Relaxed structures: CaAuZn2Ge

In CaAuZn2Ge, every Ge atom was replaced by Si, Sn or Pb. Each began in the structure of CaAuZn2Ge, and the atoms and the lattice relaxed within its symmetry.

CaAuZn2Ge (I4mm), relaxed in optB88-vdW (VASP):
{"group": "I4mm", "cell": {"a": 4.178, "c": 11.319}, "sites": [["Au", "2a", 0, 0, 0.6168], ["Ca", "2a", 0, 0, 0.003], ["Ge", "2a", 0, 0, 0.3914], ["Zn", "4b", 0, 0.5, 0.2611]]}

CaAuZn2Ge (I4mm), relaxed in rMS-RPBEl (VASP):
{"group": "I4mm", "cell": {"a": 4.206, "c": 11.108}, "sites": [["Au", "2a", 0, 0, 0.6184], ["Ca", "2a", 0, 0, 0.0041], ["Ge", "2a", 0, 0, 0.3911], ["Zn", "4b", 0, 0.5, 0.2599]]}

CaAuZn2Ge (I4mm), relaxed in HSE12s (our DFT code):
{"group": "I4mm", "cell": {"a": 4.182, "c": 11.35}, "sites": [["Au", "2a", 0, 0, 0.6166], ["Ca", "2a", 0, 0, 0.9988], ["Ge", "2a", 0, 0, 0.3934], ["Zn", "4b", 0, 0.5, 0.2623]]}

CaAuZn2Si (I4mm), relaxed in PBEsol (our DFT code):
{"group": "I4mm", "cell": {"a": 4.097, "c": 10.895}, "sites": [["Au", "2a", 0, 0, 0.6131], ["Ca", "2a", 0, 0, 0.0012], ["Si", "2a", 0, 0, 0.3908], ["Zn", "4b", 0, 0.5, 0.2641]]}

CaAuZn2Si (I4mm), relaxed in optB88-vdW (VASP):
{"group": "I4mm", "cell": {"a": 4.149, "c": 11.091}, "sites": [["Au", "2a", 0, 0, 0.6119], ["Ca", "2a", 0, 0, 0.0021], ["Si", "2a", 0, 0, 0.3906], ["Zn", "4b", 0, 0.5, 0.2644]]}

CaAuZn2Si (I4mm), relaxed in rMS-RPBEl (VASP):
{"group": "I4mm", "cell": {"a": 4.168, "c": 10.947}, "sites": [["Au", "2a", 0, 0, 0.6137], ["Ca", "2a", 0, 0, 0.0032], ["Si", "2a", 0, 0, 0.3905], ["Zn", "4b", 0, 0.5, 0.2629]]}

CaAuZn2Si (I4mm), relaxed in r2SCAN+SOC (our DFT code):
{"group": "I4mm", "cell": {"a": 4.126, "c": 10.92}, "sites": [["Au", "2a", 0, 0, 0.613], ["Ca", "2a", 0, 0, 0.0026], ["Si", "2a", 0, 0, 0.3903], ["Zn", "4b", 0, 0.5, 0.2637]]}

CaAuZn2Si (I4mm), relaxed in HSE06 (our DFT code):
{"group": "I4mm", "cell": {"a": 4.137, "c": 11.164}, "sites": [["Au", "2a", 0, 0, 0.6121], ["Ca", "2a", 0, 0, 0.9987], ["Si", "2a", 0, 0, 0.3928], ["Zn", "4b", 0, 0.5, 0.2649]]}

CaAuZn2Si (I4mm), relaxed in HSE12s (our DFT code):
{"group": "I4mm", "cell": {"a": 4.146, "c": 11.191}, "sites": [["Au", "2a", 0, 0, 0.6121], ["Ca", "2a", 0, 0, 0.9985], ["Si", "2a", 0, 0, 0.3931], ["Zn", "4b", 0, 0.5, 0.2648]]}

CaAuZn2Sn (I4mm), relaxed in optB88-vdW (VASP):
{"group": "I4mm", "cell": {"a": 4.276, "c": 11.991}, "sites": [["Au", "2a", 0, 0, 0.6199], ["Ca", "2a", 0, 0, 0.0212], ["Sn", "2a", 0, 0, 0.3922], ["Zn", "4b", 0, 0.5, 0.25]]}

CaAuZn2Sn (I4mm), relaxed in rMS-RPBEl (VASP):
{"group": "I4mm", "cell": {"a": 4.341, "c": 11.591}, "sites": [["Au", "2a", 0, 0, 0.6239], ["Ca", "2a", 0, 0, 0.0186], ["Sn", "2a", 0, 0, 0.3914], ["Zn", "4b", 0, 0.5, 0.2497]]}

CaAuZn2Sn (I4mm), relaxed in r2SCAN+SOC (our DFT code):
{"group": "I4mm", "cell": {"a": 4.286, "c": 11.617}, "sites": [["Au", "2a", 0, 0, 0.623], ["Ca", "2a", 0, 0, 0.0185], ["Sn", "2a", 0, 0, 0.3916], ["Zn", "4b", 0, 0.5, 0.2501]]}

CaAuZn2Sn (I4mm), relaxed in HSE06 (our DFT code):
{"group": "I4mm", "cell": {"a": 4.28, "c": 11.93}, "sites": [["Au", "2a", 0, 0, 0.6198], ["Ca", "2a", 0, 0, 0.0193], ["Sn", "2a", 0, 0, 0.3934], ["Zn", "4b", 0, 0.5, 0.2504]]}

CaAuZn2Sn (I4mm), relaxed in HSE12s (our DFT code):
{"group": "I4mm", "cell": {"a": 4.289, "c": 11.954}, "sites": [["Au", "2a", 0, 0, 0.6199], ["Ca", "2a", 0, 0, 0.0187], ["Sn", "2a", 0, 0, 0.3938], ["Zn", "4b", 0, 0.5, 0.2505]]}

CaAuZn2Pb (I4mm), relaxed in PBEsol (our DFT code):
{"group": "I4mm", "cell": {"a": 4.11, "c": 12.871}, "sites": [["Au", "2a", 0, 0, 0.6187], ["Ca", "2a", 0, 0, 0.0346], ["Pb", "2a", 0, 0, 0.3953], ["Zn", "4b", 0, 0.5, 0.2424]]}

CaAuZn2Pb (I4mm), relaxed in optB88-vdW (VASP):
{"group": "I4mm", "cell": {"a": 4.154, "c": 13.297}, "sites": [["Au", "2a", 0, 0, 0.6178], ["Ca", "2a", 0, 0, 0.0369], ["Pb", "2a", 0, 0, 0.3955], ["Zn", "4b", 0, 0.5, 0.2415]]}

CaAuZn2Pb (I4mm), relaxed in rMS-RPBEl (VASP):
{"group": "I4mm", "cell": {"a": 4.189, "c": 12.891}, "sites": [["Au", "2a", 0, 0, 0.6203], ["Ca", "2a", 0, 0, 0.034], ["Pb", "2a", 0, 0, 0.3948], ["Zn", "4b", 0, 0.5, 0.2421]]}

CaAuZn2Pb (I4mm), relaxed in r2SCAN+SOC (our DFT code):
{"group": "I4mm", "cell": {"a": 4.17, "c": 12.667}, "sites": [["Au", "2a", 0, 0, 0.6212], ["Ca", "2a", 0, 0, 0.0307], ["Pb", "2a", 0, 0, 0.395], ["Zn", "4b", 0, 0.5, 0.2431]]}

CaAuZn2Pb (I4mm), relaxed in HSE06 (our DFT code):
{"group": "I4mm", "cell": {"a": 4.266, "c": 12.496}, "sites": [["Au", "2a", 0, 0, 0.6212], ["Ca", "2a", 0, 0, 0.0272], ["Pb", "2a", 0, 0, 0.3946], ["Zn", "4b", 0, 0.5, 0.2451]]}

CaAuZn2Pb (I4mm), relaxed in HSE12s (our DFT code):
{"group": "I4mm", "cell": {"a": 4.27, "c": 12.532}, "sites": [["Au", "2a", 0, 0, 0.6211], ["Ca", "2a", 0, 0, 0.0265], ["Pb", "2a", 0, 0, 0.395], ["Zn", "4b", 0, 0.5, 0.2453]]}

CaAuZn2Sn (I4mm), held on the lattice of CaAuZn2Ge, relaxed in r2SCAN (our DFT code):
{"group": "I4mm", "cell": {"a": 4.162, "c": 11.125}, "sites": [["Au", "2a", 0, 0, 0.6234], ["Ca", "2a", 0, 0, 0.0141], ["Sn", "2a", 0, 0, 0.3914], ["Zn", "4b", 0, 0.5, 0.2522]]}

CaAuZn2Sn (I4mm), held on the lattice of CaAuZn2Ge, relaxed in PBEsol (our DFT code):
{"group": "I4mm", "cell": {"a": 4.129, "c": 11.081}, "sites": [["Au", "2a", 0, 0, 0.623], ["Ca", "2a", 0, 0, 0.0142], ["Sn", "2a", 0, 0, 0.392], ["Zn", "4b", 0, 0.5, 0.2521]]}

CaAuZn2Sn (I4mm), held on the lattice of CaAuZn2Ge, relaxed in optB88-vdW (VASP):
{"group": "I4mm", "cell": {"a": 4.177, "c": 11.322}, "sites": [["Au", "2a", 0, 0, 0.6219], ["Ca", "2a", 0, 0, 0.0156], ["Sn", "2a", 0, 0, 0.392], ["Zn", "4b", 0, 0.5, 0.2519]]}

CaAuZn2Sn (I4mm), held on the lattice of CaAuZn2Ge, relaxed in rMS-RPBEl (VASP):
{"group": "I4mm", "cell": {"a": 4.208, "c": 11.094}, "sites": [["Au", "2a", 0, 0, 0.6241], ["Ca", "2a", 0, 0, 0.0144], ["Sn", "2a", 0, 0, 0.3913], ["Zn", "4b", 0, 0.5, 0.2517]]}

CaAuZn2Sn (I4mm), held on the lattice of CaAuZn2Ge, relaxed in r2SCAN+SOC (our DFT code):
{"group": "I4mm", "cell": {"a": 4.16, "c": 11.091}, "sites": [["Au", "2a", 0, 0, 0.6235], ["Ca", "2a", 0, 0, 0.0145], ["Sn", "2a", 0, 0, 0.3916], ["Zn", "4b", 0, 0.5, 0.2518]]}

CaAuZn2Sn (I4mm), held on the lattice of CaAuZn2Ge, relaxed in HSE06 (our DFT code):
{"group": "I4mm", "cell": {"a": 4.173, "c": 11.328}, "sites": [["Au", "2a", 0, 0, 0.6214], ["Ca", "2a", 0, 0, 0.0152], ["Sn", "2a", 0, 0, 0.3929], ["Zn", "4b", 0, 0.5, 0.2519]]}

CaAuZn2Sn (I4mm), held on the lattice of CaAuZn2Ge, relaxed in HSE12s (our DFT code):
{"group": "I4mm", "cell": {"a": 4.182, "c": 11.352}, "sites": [["Au", "2a", 0, 0, 0.6214], ["Ca", "2a", 0, 0, 0.0148], ["Sn", "2a", 0, 0, 0.3933], ["Zn", "4b", 0, 0.5, 0.2519]]}
